Relaxed structures from a DFT study of these cases:
- bulk polar (Pca21) Hf0.5Zr0.5O2; ordered alloy, stress-free
- bulk rock-salt VN; stress-free
- a shorted capacitor of polar (Pca21) Hf0.5Zr0.5O2 (001) between N-ended VN(111) electrodes; 8 cation planes thick, ordered alloy, rock-salt VN strained to fit the film, abrupt single-domain model

They can include metastable forms, forms that only their symmetry keeps from distorting, and reference structures, such as a clean host or a free molecule. Many lattices were held, and may come from another functional. Learned potentials proposed many of the starting structures, and made any amorphous part.

A periodic stack of film and electrode (24 Hf, 50 N, 96 O, 40 V and 24 Zr atoms), relaxed in r2SCAN+rVV10 with its third lattice vector free:
234
Lattice="5.2453 0 0 0.0046 15.1053 0 -0.474 3.7585 32.227" pbc="T T T"
Zr 2.452 13.006 0.019
Zr 2.331 7.551 0.135
Hf 4.983 15.004 0.061
Hf 4.98 10.275 0.231
O 0.602 1.677 0.547
O 0.55 6.641 0.465
O 3.18 11.131 0.542
O 3.311 5.877 0.562
O 3.296 0.966 0.737
O 0.66 11.929 0.694
O 3.896 8.656 1.109
O 1.255 9.106 1.127
O 1.327 3.997 1.209
O 3.96 3.567 1.311
O 3.962 13.702 1.331
O 1.315 14.211 1.317
Hf 0.043 7.662 2.42
Hf 0.152 2.63 2.517
Zr 2.752 4.957 2.515
Zr 2.673 10.068 2.477
Hf 0.162 12.783 2.594
Zr 2.782 15.121 2.617
O 1.891 6.778 2.905
O 4.542 10.967 2.974
O 4.506 5.972 3.138
O 4.584 0.915 3.195
O 1.922 1.744 3.158
O 1.905 11.781 3.17
O 3.785 8.666 3.661
O 1.135 9.044 3.661
O 3.855 3.596 3.784
O 1.195 4.068 3.752
O 3.866 13.667 3.815
O 1.233 14.139 3.825
Hf 5.012 4.968 5.044
Zr 2.394 7.673 4.968
Hf 5.025 10.013 4.969
Zr 2.402 2.67 5.087
Zr 2.412 12.737 5.099
Hf 5.042 15.067 5.101
O 3.227 0.893 5.621
O 3.217 5.928 5.573
O 0.611 6.731 5.575
O 3.251 10.952 5.563
O 0.588 11.762 5.606
O 0.61 1.714 5.676
O 3.958 8.627 6.202
O 1.314 9.075 6.195
O 3.946 3.61 6.311
O 1.296 4.064 6.296
O 3.955 13.678 6.312
O 1.31 14.113 6.318
Hf 0.121 7.688 7.499
Zr 2.746 10.019 7.507
Hf 0.13 2.68 7.595
Zr 2.747 4.993 7.588
Hf 0.122 12.736 7.567
Zr 2.75 15.092 7.597
O 1.934 1.761 8.117
O 4.546 5.948 8.113
O 1.912 6.77 8.076
O 4.532 10.979 8.126
O 1.932 11.793 8.07
O 4.569 16.011 8.127
O 3.836 8.633 8.746
O 1.191 9.081 8.735
O 3.848 3.605 8.835
O 1.205 4.073 8.831
O 3.856 13.678 8.798
O 1.199 14.118 8.809
Zr 2.397 7.658 10.037
Hf 5.024 9.993 10.018
Zr 2.385 2.666 10.13
Hf 5.003 4.967 10.107
Zr 2.42 12.735 10.05
Hf 5.029 15.084 10.082
O 3.193 15.96 10.544
O 0.553 1.773 10.566
O 3.195 5.893 10.58
O 0.568 6.762 10.585
O 3.247 10.959 10.631
O 0.606 11.764 10.578
O 3.949 8.621 11.277
O 1.305 9.079 11.271
O 3.933 13.664 11.286
O 1.323 14.11 11.308
O 3.918 3.589 11.369
O 1.262 4.082 11.372
Hf 0.115 7.629 12.516
Zr 2.758 10.002 12.537
Hf 0.124 12.705 12.461
Hf 0.124 2.655 12.611
Zr 2.779 15.116 12.587
Zr 2.744 4.951 12.669
O 2.009 1.85 12.878
O 4.677 15.874 12.878
O 4.597 5.837 13.019
O 1.966 6.812 12.974
O 4.619 10.913 13.1
O 1.915 11.781 13.084
O 3.859 8.572 13.805
O 1.233 9.067 13.801
O 3.925 13.548 13.781
O 1.16 14.057 13.803
O 3.868 3.515 13.897
O 1.218 4.032 13.931
Zr 2.387 12.811 14.933
O 3.032 15.663 14.9
Zr 2.355 7.552 14.971
Hf 5.009 9.945 14.976
Hf 4.969 15.034 15.014
O 0.413 1.817 15.138
Zr 2.376 2.497 15.057
Hf 4.954 4.883 15.153
O 3.03 5.699 15.22
O 0.436 6.8 15.283
O 3.271 10.965 15.319
O 0.861 11.532 15.899
O 3.741 8.653 16.348
O 1.13 8.961 16.344
O 3.842 13.459 16.359
O 1.273 14.024 16.377
O 3.846 3.38 16.45
O 1.204 3.966 16.519
Zr 2.444 10.333 17.081
O 4.638 15.647 17.112
O 2.035 16.702 17.119
Hf -0.067 7.496 17.247
O 4.518 5.658 17.274
Hf 0.164 2.336 17.383
Zr 2.751 4.803 17.626
O 1.832 6.702 17.619
Hf 0.117 12.776 17.583
Zr 2.8 14.936 17.599
O 4.362 10.996 17.768
O 1.883 11.892 18.35
N 2.77 9.552 19.151
N 3.879 13.203 19.196
N 0.325 8.154 19.266
N 1.06 14.247 19.33
N 3.499 3.683 19.429
N 0.791 17.249 19.448
N 1.042 4.99 19.468
V 1.621 6.651 19.528
V 3.649 11.218 19.536
N 3.415 15.872 19.509
N 3.376 6.613 19.702
N 0.208 11.111 20.12
V 3.821 8.474 20.248
V 1.13 9.371 20.341
V 1.362 12.4 20.278
V 1.656 3.423 20.354
V 4.193 14.447 20.422
V 1.712 15.529 20.401
V 4.292 17.454 20.531
V 4.377 5.11 20.682
N 2.363 8.327 21.526
N 2.676 11.572 21.473
N -0.013 15.836 21.626
N 2.583 17.26 21.644
N 0.173 3.648 21.706
N 2.8 5.091 21.727
N 0.128 6.472 21.699
N -0.313 9.221 21.695
N 0.133 13.043 21.728
N 2.739 14.381 21.702
V 3.286 9.979 22.392
V 0.839 7.967 22.576
V 3.677 3.543 22.699
V 3.778 12.681 22.705
V 1.007 14.546 22.725
V 1.324 5.189 22.793
V 1.013 11.595 22.846
V 0.971 17.122 22.781
V 3.404 15.94 22.868
V 3.783 6.326 22.963
N 1.803 9.911 23.724
N 4.422 11.215 23.731
N 1.915 3.676 23.984
N 4.53 5.083 23.982
N 1.97 6.676 23.972
N 4.542 7.959 23.958
N 1.878 12.843 23.952
N 4.482 14.304 23.976
N 4.5 17.287 24.008
N 1.915 15.848 24.065
V 0.007 9.791 24.686
V 0.218 15.759 24.988
V 2.408 11.232 25.12
V 0.31 3.435 25.218
V 3.087 7.994 25.203
V 0.234 12.984 25.223
V 2.86 14.004 25.224
V 2.58 5.126 25.252
V 0.385 6.889 25.271
V 2.829 17.419 25.333
N 1.027 8.319 26.049
N 3.573 9.644 26.034
N 0.843 11.131 26.062
N 3.645 12.633 26.112
N 1.044 5.146 26.242
N 3.826 6.606 26.221
N 1.052 14.307 26.189
N 3.742 3.687 26.283
N 3.531 15.878 26.284
N 0.989 17.2 26.273
V 4.402 11.152 27.015
V 4.776 5.094 27.233
V 1.731 15.726 27.217
V 1.598 9.621 27.534
V 4.15 8.074 27.639
V 4.151 17.296 27.718
N 2.605 11.091 28.144
N -0.003 9.544 28.242
N 2.492 8.118 28.366
N 0.111 12.623 28.35
N -0.017 15.747 28.378
N 0.062 3.716 28.523
N -0.111 6.633 28.464
N 2.64 17.423 28.516
N 2.68 14.122 28.551
V 4.478 14.201 28.815
V 1.827 12.523 28.866
V 1.346 6.956 29.392
V 1.472 3.525 29.566
N 1.823 5.29 29.953
O 1.92 12.138 30.612
O 4.69 14.057 30.568
O 0.713 7.74 30.846
O 3.276 7.431 31.019
O 0.612 17.849 30.957
O 3.134 17.876 31.054
Zr 2.006 6.406 32.193
Hf 4.51 8.481 32.171
